Relaxed structures from a DFT study of these cases:
- Al in place of one Si atom in the top plane of the Si-terminated IrSi(011) surface; axes b < a < c
- Al in place of one Si atom 1.5 Å below the Si-terminated IrSi(011) surface; axes b < a < c
- Al in place of one Si atom 2.7 Å below the Si-terminated IrSi(011) surface; axes b < a < c
- Al in place of one Si atom 4.5 Å below the Si-terminated IrSi(011) surface; axes b < a < c

They can include metastable forms, forms that only their symmetry keeps from distorting, and reference structures, such as a clean host or a free molecule. Many lattices were held, and may come from another functional. Learned potentials proposed many of the starting structures, and made any amorphous part.

A slab (1 Al, 32 Ir and 31 Si atoms), relaxed in rev-vdW-DF2 with the first 20 atoms held:
64
Lattice="9.0045 0 0 -2.1388 8.7468 0 0 0 24.1" pbc="T T F"
Si 1.628 0.965 5.5
Si 7.384 2.563 5.5
Si 5.061 5.339 5.5
Si 1.812 6.936 5.5
Ir 3.87 0.513 6.288
Ir 8.356 0.492 6.288
Ir 2.784 4.865 6.288
Ir 7.303 4.887 6.288
Ir 0.675 2.987 6.55
Ir 5.194 3.008 6.55
Ir -0.377 7.381 6.55
Ir 4.108 7.36 6.55
Si 6.166 0.937 7.338
Si 2.918 2.535 7.338
Si 0.594 5.311 7.338
Si 6.351 6.908 7.338
Si 2.835 0.018 8.418
Si 8.591 1.615 8.418
Si 6.268 4.391 8.418
Si 3.02 5.989 8.418
Ir -0.475 3.93 9.248
Ir 4 3.907 9.24
Ir -1.573 8.282 9.248
Ir 2.957 8.304 9.243
Ir 6.412 2.068 9.446
Ir 1.88 2.024 9.464
Ir 0.847 6.438 9.471
Ir 5.315 6.405 9.472
Si 4.147 1.593 10.209
Si 1.795 4.339 10.232
Si -1.426 5.968 10.222
Si 5.227 8.733 10.24
Si 0.72 0.719 11.342
Si 7.411 3.489 11.338
Si 4.153 5.115 11.33
Si 1.838 7.875 11.339
Ir 0.643 3.034 12.144
Ir 5.119 3.036 12.077
Ir -0.441 7.4 12.127
Ir 4.068 7.427 12.141
Ir 3.012 1.16 12.26
Ir 7.523 1.175 12.315
Ir 6.444 5.528 12.275
Ir 1.951 5.55 12.289
Si 2.928 3.477 13.11
Si -0.322 5.06 13.142
Si 6.368 7.855 13.125
Si 5.237 0.726 13.158
Si 5.424 4.14 14.246
Si -0.385 2.502 14.334
Si 3.029 6.862 14.288
Si -0.122 8.535 14.273
Ir 1.952 2.082 14.876
Ir 0.749 6.387 14.892
Ir 5.362 6.491 14.897
Ir 6.344 1.992 14.984
Ir 4.242 0.155 15.245
Ir 8.8 0.221 15.197
Ir 7.61 4.537 15.179
Ir 3.232 4.599 15.154
Si 4.146 2.52 15.808
Si -1.396 6.872 15.803
Si 4.365 8.46 15.806
Al 0.909 4.098 15.955

A slab (1 Al, 32 Ir and 31 Si atoms), relaxed in rev-vdW-DF2 with the first 20 atoms held:
64
Lattice="9.0045 0 0 -2.1388 8.7468 0 0 0 24.1" pbc="T T F"
Si 1.628 0.965 5.5
Si 7.384 2.563 5.5
Si 5.061 5.339 5.5
Si 1.812 6.936 5.5
Ir 3.87 0.513 6.288
Ir 8.356 0.492 6.288
Ir 2.784 4.865 6.288
Ir 7.303 4.887 6.288
Ir 0.675 2.987 6.55
Ir 5.194 3.008 6.55
Ir -0.377 7.381 6.55
Ir 4.108 7.36 6.55
Si 6.166 0.937 7.338
Si 2.918 2.535 7.338
Si 0.594 5.311 7.338
Si 6.351 6.908 7.338
Si 2.835 0.018 8.418
Si 8.591 1.615 8.418
Si 6.268 4.391 8.418
Si 3.02 5.989 8.418
Ir -0.475 3.929 9.246
Ir 4.001 3.914 9.249
Ir -1.572 8.281 9.244
Ir 2.96 8.309 9.238
Ir 0.842 6.438 9.425
Ir 1.887 2.034 9.477
Ir 6.422 2.069 9.455
Ir 5.31 6.406 9.46
Si 4.164 1.599 10.21
Si -1.441 5.94 10.204
Si 5.229 8.723 10.246
Si 1.798 4.367 10.253
Si 0.732 0.742 11.347
Si 1.856 7.85 11.336
Si 7.447 3.482 11.362
Si 4.188 5.085 11.353
Ir -0.451 7.368 11.955
Ir 5.159 3.013 12.123
Ir 4.08 7.403 12.149
Ir 3.025 1.157 12.245
Ir 0.667 3.04 12.168
Ir 7.546 1.148 12.325
Ir 1.983 5.532 12.347
Ir 6.475 5.511 12.307
Si 5.239 0.679 13.196
Si 2.977 3.456 13.168
Si -0.278 5.12 13.213
Si 6.419 7.827 13.16
Al 0.021 8.398 14.195
Si -0.283 2.394 14.312
Si 5.566 4.081 14.295
Si 3.158 6.772 14.328
Ir 6.459 1.918 15.003
Ir 2.047 2.037 14.967
Ir 5.492 6.395 15.002
Ir 0.935 6.241 15.128
Ir 8.904 0.142 15.246
Ir 4.38 0.047 15.342
Ir 7.787 4.435 15.291
Ir 3.359 4.513 15.252
Si 4.28 2.412 15.83
Si -1.26 6.811 15.816
Si 4.498 8.389 15.844
Si 1.048 3.974 15.875

A slab (1 Al, 32 Ir and 31 Si atoms), relaxed in rev-vdW-DF2 with the first 20 atoms held:
64
Lattice="9.0045 0 0 -2.1388 8.7468 0 0 0 24.1" pbc="T T F"
Si 1.628 0.965 5.5
Si 7.384 2.563 5.5
Si 5.061 5.339 5.5
Si 1.812 6.936 5.5
Ir 3.87 0.513 6.288
Ir 8.356 0.492 6.288
Ir 2.784 4.865 6.288
Ir 7.303 4.887 6.288
Ir 0.675 2.987 6.55
Ir 5.194 3.008 6.55
Ir -0.377 7.381 6.55
Ir 4.108 7.36 6.55
Si 6.166 0.937 7.338
Si 2.918 2.535 7.338
Si 0.594 5.311 7.338
Si 6.351 6.908 7.338
Si 2.835 0.018 8.418
Si 8.591 1.615 8.418
Si 6.268 4.391 8.418
Si 3.02 5.989 8.418
Ir -0.479 3.937 9.235
Ir -1.569 8.268 9.245
Ir 2.951 8.314 9.247
Ir 4.006 3.899 9.253
Ir 1.882 2.021 9.445
Ir 6.408 2.067 9.456
Ir 0.844 6.439 9.466
Ir 5.312 6.395 9.454
Si 1.815 4.332 10.216
Si -1.438 5.968 10.24
Si 5.239 8.719 10.22
Si 4.129 1.602 10.257
Si 0.753 0.711 11.34
Si 7.376 3.484 11.322
Si 1.819 7.885 11.335
Si 4.152 5.077 11.368
Ir 0.614 3.062 11.996
Ir 5.147 3.014 12.123
Ir -0.451 7.392 12.143
Ir 4.079 7.423 12.073
Ir 1.932 5.607 12.225
Ir 3.025 1.125 12.34
Ir 7.559 1.148 12.288
Ir 6.452 5.513 12.318
Si 5.289 0.696 13.136
Si -0.284 5.046 13.111
Si 6.353 7.826 13.178
Al 2.872 3.497 13.263
Si -0.207 2.407 14.237
Si 5.494 4.09 14.303
Si 3.167 6.73 14.256
Si -0.034 8.487 14.307
Ir 6.478 1.932 14.944
Ir 0.89 6.293 14.92
Ir 5.471 6.389 15.055
Ir 4.357 0.08 15.207
Ir 2.035 2.002 15.19
Ir 7.78 4.449 15.185
Ir 8.894 0.155 15.259
Ir 3.333 4.545 15.433
Si 4.311 2.423 15.834
Si 1.014 4.036 15.835
Si -1.279 6.797 15.808
Si 4.451 8.395 15.796

A slab (1 Al, 32 Ir and 31 Si atoms), relaxed in rev-vdW-DF2 with the first 20 atoms held:
64
Lattice="9.0045 0 0 -2.1388 8.7468 0 0 0 24.1" pbc="T T F"
Si 1.628 0.965 5.5
Si 7.384 2.563 5.5
Si 5.061 5.339 5.5
Si 1.812 6.936 5.5
Ir 3.87 0.513 6.288
Ir 8.356 0.492 6.288
Ir 2.784 4.865 6.288
Ir 7.303 4.887 6.288
Ir 0.675 2.987 6.55
Ir 5.194 3.008 6.55
Ir -0.377 7.381 6.55
Ir 4.108 7.36 6.55
Si 6.166 0.937 7.338
Si 2.918 2.535 7.338
Si 0.594 5.311 7.338
Si 6.351 6.908 7.338
Si 2.835 0.018 8.418
Si 8.591 1.615 8.418
Si 6.268 4.391 8.418
Si 3.02 5.989 8.418
Ir -1.582 8.247 9.179
Ir -0.485 3.932 9.254
Ir 3.999 3.898 9.25
Ir 2.942 8.306 9.251
Ir 1.856 2.047 9.393
Ir 6.401 2.052 9.457
Ir 0.845 6.432 9.457
Ir 5.301 6.398 9.468
Si 1.797 4.346 10.246
Si -1.426 5.977 10.238
Si 5.251 8.727 10.25
Si 4.093 1.581 10.251
Al 0.775 0.715 11.335
Si 7.422 3.462 11.341
Si 4.183 5.102 11.339
Si 1.868 7.844 11.352
Ir 5.13 3.026 12.079
Ir -0.393 7.334 12.135
Ir 4.109 7.407 12.149
Ir 0.657 3.069 12.151
Ir 7.526 1.172 12.34
Ir 2.008 5.523 12.335
Ir 6.479 5.496 12.305
Ir 3.105 1.098 12.387
Si 6.409 7.829 13.131
Si 5.314 0.703 13.213
Si 2.957 3.435 13.154
Si -0.291 5.064 13.188
Si -0.327 2.405 14.3
Si 5.51 4.061 14.276
Si 3.107 6.791 14.306
Si -0.069 8.466 14.293
Ir 5.432 6.404 14.946
Ir 1.992 2.041 14.987
Ir 0.844 6.303 15.022
Ir 6.432 1.925 15.086
Ir 8.853 0.146 15.229
Ir 3.289 4.527 15.223
Ir 4.3 0.086 15.265
Ir 7.724 4.461 15.258
Si 4.236 2.447 15.836
Si 0.985 4.027 15.829
Si -1.338 6.815 15.827
Si 4.42 8.376 15.846
